Relaxed structures from a DFT study of Hf(OiPr)4 adsorbed on 4H-SiC(0001), with one OH on each top Si atom

They can include metastable forms and reference structures, such as a clean host or a free molecule. Learned potentials proposed many of the starting structures, and made any amorphous part.

A slab (C100H72HfO26Si88), relaxed in r2SCAN+rVV10 with the first 66 atoms held:
287
Lattice="14.0911 0 0 -4.026 12.7843 0 0 0 35" pbc="T T F"
H 0 0 5
H 3.02 0.581 5
H 6.039 1.162 5
H 9.059 1.743 5
H 12.078 2.324 5
H 1.007 2.905 5
H 4.026 3.486 5
H 7.046 4.067 5
H 10.065 4.649 5
H -1.006 5.23 5
H 2.013 5.811 5
H 5.033 6.392 5
H 8.052 6.973 5
H 11.072 7.554 5
H 0 8.135 5
H 3.02 8.716 5
H 6.039 9.297 5
H 9.059 9.879 5
H -2.013 10.46 5
H 1.007 11.041 5
H 4.026 11.622 5
H 7.046 12.203 5
C 0 0 6.098
C 3.019 0.581 6.098
C 6.039 1.162 6.098
C 9.059 1.743 6.098
C 12.078 2.324 6.098
C 1.006 2.906 6.098
C 4.026 3.487 6.098
C 7.045 4.068 6.098
C 10.065 4.649 6.098
C -1.006 5.23 6.098
C 2.013 5.811 6.098
C 5.032 6.392 6.098
C 8.052 6.973 6.098
C 11.072 7.554 6.098
C 0 8.136 6.098
C 3.019 8.717 6.098
C 6.039 9.298 6.098
C 9.059 9.879 6.098
C -2.013 10.46 6.098
C 1.006 11.041 6.098
C 4.026 11.622 6.098
C 7.045 12.203 6.098
Si 9.394 0 6.729
Si 12.414 0.581 6.729
Si 1.342 1.162 6.729
Si 4.362 1.743 6.729
Si 7.381 2.324 6.729
Si 10.4 2.906 6.729
Si -0.671 3.487 6.729
Si 2.349 4.068 6.729
Si 5.368 4.649 6.729
Si 8.387 5.23 6.729
Si 11.407 5.811 6.729
Si 0.336 6.392 6.729
Si 3.355 6.973 6.729
Si 6.375 7.554 6.729
Si 9.394 8.136 6.729
Si -1.677 8.717 6.729
Si 1.342 9.298 6.729
Si 4.362 9.879 6.729
Si 7.381 10.46 6.729
Si 10.4 11.041 6.729
Si -0.671 11.622 6.729
Si 2.349 12.203 6.729
C 12.413 0.582 8.616
C 1.343 1.161 8.616
C 4.362 1.744 8.618
C 7.382 2.323 8.617
C 10.399 2.906 8.617
C -0.67 3.485 8.617
C 2.349 4.068 8.617
C 5.368 4.648 8.617
C 8.386 5.23 8.617
C 11.408 5.81 8.616
C 0.335 6.392 8.616
C 3.356 6.974 8.618
C 6.374 7.555 8.616
C 9.395 8.134 8.616
C -1.678 8.717 8.616
C 1.343 9.297 8.617
C 4.361 9.88 8.618
C 7.382 10.459 8.616
C 10.4 11.042 8.616
C -0.67 11.621 8.617
C 2.348 12.204 8.618
C 5.368 12.783 8.618
Si -0.001 0.001 9.244
Si 3.021 0.58 9.245
Si 6.039 1.163 9.248
Si 9.059 1.741 9.247
Si 12.077 2.325 9.245
Si 1.008 2.904 9.245
Si 4.026 3.487 9.247
Si 7.045 4.066 9.246
Si 10.064 4.65 9.244
Si -1.005 5.228 9.244
Si 2.012 5.812 9.245
Si 5.033 6.391 9.245
Si 8.051 6.974 9.244
Si 11.073 7.553 9.244
Si 0 8.136 9.244
Si 3.02 8.717 9.248
Si 6.038 9.298 9.245
Si 9.059 9.877 9.244
Si -2.014 10.461 9.244
Si 1.008 11.04 9.247
Si 4.024 11.623 9.249
Si 7.046 12.202 9.245
C -0.001 0.003 11.127
C 3.023 0.577 11.127
C 6.039 1.163 11.133
C 9.061 1.739 11.132
C 12.076 2.326 11.128
C 1.01 2.902 11.128
C 4.026 3.489 11.131
C 7.047 4.064 11.129
C 10.064 4.652 11.126
C -1.003 5.225 11.127
C 2.012 5.814 11.129
C 5.035 6.389 11.128
C 8.05 6.975 11.127
C 11.075 7.55 11.127
C -0.002 8.136 11.126
C 3.022 8.716 11.134
C 6.037 9.299 11.128
C 9.062 9.874 11.126
C -2.016 10.462 11.126
C 1.01 11.037 11.129
C 4.023 11.625 11.134
C 7.049 12.199 11.127
Si 7.714 0.583 11.775
Si 10.741 1.156 11.764
Si -0.339 1.747 11.762
Si 2.689 2.319 11.762
Si 5.701 2.906 11.77
Si 8.727 3.483 11.76
Si 11.739 4.071 11.762
Si 0.676 4.644 11.763
Si 3.688 5.234 11.764
Si 6.714 5.806 11.762
Si 9.726 6.396 11.761
Si -1.337 6.967 11.761
Si 1.674 7.559 11.764
Si 4.701 8.131 11.766
Si 7.713 8.72 11.762
Si 10.741 9.292 11.76
Si -0.34 9.88 11.759
Si 2.687 10.458 11.776
Si 5.7 11.044 11.764
Si 8.729 11.616 11.759
Si -2.351 12.207 11.762
Si 0.675 12.778 11.765
C 8.73 3.476 13.645
C -0.351 9.883 13.643
C 8.734 11.604 13.649
C 7.707 0.587 13.672
C 10.745 1.145 13.657
C -0.348 1.75 13.655
C 2.69 2.308 13.653
C 5.692 2.909 13.668
C 11.729 4.074 13.654
C 0.678 4.632 13.655
C 3.677 5.238 13.655
C 6.716 5.796 13.652
C 9.716 6.4 13.654
C -1.335 6.955 13.653
C 1.663 7.562 13.656
C 4.703 8.12 13.658
C 7.705 8.723 13.653
C 10.743 9.28 13.651
C 2.688 10.451 13.675
C 5.693 11.045 13.651
C -2.361 12.21 13.655
C 0.677 12.77 13.652
Si 14.072 0.004 14.26
Si 3.024 0.559 14.264
Si 6.021 1.161 14.277
Si 9.063 1.731 14.263
Si 12.059 2.329 14.263
Si 1.011 2.883 14.262
Si 4.005 3.491 14.261
Si 7.053 4.049 14.266
Si 10.045 4.654 14.26
Si -1.002 5.207 14.261
Si 1.992 5.818 14.263
Si 5.037 6.369 14.264
Si 8.032 6.978 14.262
Si 11.076 7.531 14.261
Si -0.023 8.143 14.26
Si 3.021 8.697 14.269
Si 6.021 9.302 14.264
Si 9.064 9.855 14.259
Si -2.032 10.463 14.258
Si 0.999 11.023 14.272
Si 4.017 11.625 14.293
Si 7.052 12.175 14.253
O 2.99 0.455 15.916
O 5.859 1.078 15.919
O 9.055 1.678 15.906
O 11.942 2.334 15.916
O 0.985 2.763 15.913
O 3.872 3.491 15.912
O 7.036 3.954 15.911
O 9.93 4.647 15.912
O -1.024 5.086 15.913
O 1.869 5.814 15.915
O 5.016 6.234 15.915
O 7.911 6.973 15.912
O 11.053 7.409 15.911
O -0.152 8.149 15.911
O 3.001 8.545 15.916
O 5.914 9.282 15.915
O 9.044 9.737 15.911
O -2.175 10.455 15.908
O 0.838 10.874 15.895
O 3.936 11.55 15.927
O 7.046 12.03 15.903
O 9.912 12.78 15.911
H 3.85 0.67 16.313
H 0.203 0.801 16.318
H 9.894 1.972 16.292
H 1.836 2.999 16.314
H 12.304 3.145 16.308
H 7.901 4.134 16.311
H 4.204 4.315 16.303
H -0.172 5.321 16.313
H 10.279 5.46 16.311
H 5.869 6.466 16.315
H 2.226 6.626 16.31
H -2.187 7.649 16.311
H 8.26 7.785 16.312
H 3.829 8.847 16.323
H 0.149 8.994 16.287
H 9.899 9.967 16.307
H 6.278 10.085 16.319
H -1.791 11.25 16.311
H 7.914 12.231 16.289
H 6.143 1.831 16.468
H 1.4 11.34 16.547
H 4.484 12.138 16.477
H 10.628 0.639 17.747
H 1.896 9.612 17.782
H 5.62 3.923 17.97
H -0.446 10.243 18.328
O 1.826 11.574 18.325
O 8.787 0.046 18.373
O 6.231 2.048 18.436
H 3.641 2.461 18.364
H 9.388 2.632 18.553
C 10.065 0.585 18.683
C 1.681 10.199 18.682
C 5.59 3.249 18.834
Hf 6.94 0.307 18.926
C 0.249 9.945 19.115
C 4.146 2.952 19.197
H 6.84 11.432 19.178
C 9.924 1.987 19.254
H 0.093 8.885 19.331
H 10.903 2.43 19.446
H 3.606 3.872 19.434
H 3.706 10.043 19.427
C 6.76 12.423 19.627
H 7.388 4.086 19.688
H 11.792 0.002 19.849
C 2.688 9.813 19.754
C 6.355 3.889 19.98
H 2.635 8.742 19.96
H 0.019 10.521 20.015
H 4.106 2.294 20.071
H 9.369 1.962 20.198
H 5.893 4.833 20.275
H 6.206 12.333 20.566
H 2.487 10.352 20.683
O 6.958 0.27 20.826
H 6.361 3.219 20.844
C 6.913 0.088 22.221
H 0.777 12.419 22.194
H 3.182 11.834 22.431
H 8.913 0.847 22.514
H 5.182 1.335 22.514
C 5.491 0.306 22.71
H 7.638 2.063 22.686
C 7.905 1.024 22.89
H 5.417 0.121 23.783
H 7.907 0.873 23.971

The free adsorbate (C12H28HfO4), relaxed in r2SCAN+rVV10:
45
C12H28HfO4
Hf -0.092 0.219 0.297
C 3.477 0.542 -1.484
C 2.795 -0.708 -0.952
C 3.494 -1.261 0.28
O 1.454 -0.418 -0.647
H 4.507 0.33 -1.778
H 3.488 1.316 -0.713
H 2.94 0.929 -2.351
H 2.797 -1.476 -1.738
H 3.493 -0.51 1.074
H 4.528 -1.529 0.056
H 2.975 -2.148 0.646
C -1.43 -0.81 3.721
C 0.033 -0.469 3.485
C 0.936 -1.68 3.648
O 0.193 0.07 2.196
H -2.052 0.077 3.596
H -1.583 -1.203 4.728
H -1.755 -1.564 3
H 0.34 0.302 4.206
H 1.974 -1.411 3.448
H 0.64 -2.461 2.943
H 0.87 -2.085 4.66
C -3.151 -0.944 -2.033
C -2.464 -1.711 -0.915
C -1.683 -2.906 -1.436
O -1.602 -0.85 -0.215
H -2.408 -0.595 -2.755
H -3.676 -0.077 -1.633
H -3.87 -1.577 -2.557
H -3.227 -2.064 -0.207
H -0.909 -2.57 -2.13
H -1.198 -3.432 -0.612
H -2.339 -3.606 -1.957
C -1.962 3.221 -1.529
C -0.603 3.261 -0.849
C 0.527 3.472 -1.844
O -0.392 2.067 -0.142
H -2.749 3.045 -0.795
H -1.987 2.411 -2.262
H -2.169 4.161 -2.044
H -0.594 4.085 -0.122
H 1.49 3.479 -1.331
H 0.409 4.419 -2.376
H 0.534 2.661 -2.576
